Relaxed crystal structures

PrRh3B2 (P6/mmm), relaxed in r2SCAN:
{"group": "P6/mmm", "cell": {"a": 5.454, "c": 3.156}, "sites": [["Pr", "1a", 0, 0, 0], ["Rh", "3g", 0.5, 0, 0.5], ["B", "2c", "1/3", "2/3", 0]]}

Ba2Rh3Ga (R-3m), relaxed in r2SCAN:
{"group": "R-3m", "cell": {"a": 5.842, "c": 12.492}, "sites": [["Ba", "6c", 0, 0, 0.3698], ["Rh", "9d", 0.5, 0, 0.5], ["Ga", "3a", 0, 0, 0]]}

Ba2Rh3Ir (R-3m), relaxed in PBEsol:
{"group": "R-3m", "cell": {"a": 5.56, "c": 13.14}, "sites": [["Ba", "6c", 0, 0, 0.3745], ["Rh", "9d", 0.5, 0, 0.5], ["Ir", "3a", 0, 0, 0]]}

Ba2Rh3Cu (R-3m), relaxed in r2SCAN:
{"group": "R-3m", "cell": {"a": 5.551, "c": 13.561}, "sites": [["Ba", "6c", 0, 0, 0.3775], ["Rh", "9d", 0.5, 0, 0.5], ["Cu", "3a", 0, 0, 0]]}

Ba2ScRh3 (R-3m), relaxed in r2SCAN:
{"group": "R-3m", "cell": {"a": 6.101, "c": 12.338}, "sites": [["Ba", "6c", 0, 0, 0.3695], ["Rh", "9d", 0.5, 0, 0.5], ["Sc", "3a", 0, 0, 0]]}

Ba2Rh3In (Cm), relaxed in r2SCAN:
{"group": "Im", "cell": {"a": 7.683, "b": 4.338, "c": 9.423, "beta": 88.74}, "sites": [["Ba", "2a", 0.25, 0, 0.55], ["Ba", "2a", 0.708, 0, 0.4128], ["In", "2a", 0.094, 0, 0.2051], ["Rh", "2a", 0.4337, 0, 0.1248], ["Rh", "2a", 0.5396, 0, 0.8744], ["Rh", "2a", 0.8336, 0, 0.739]]}
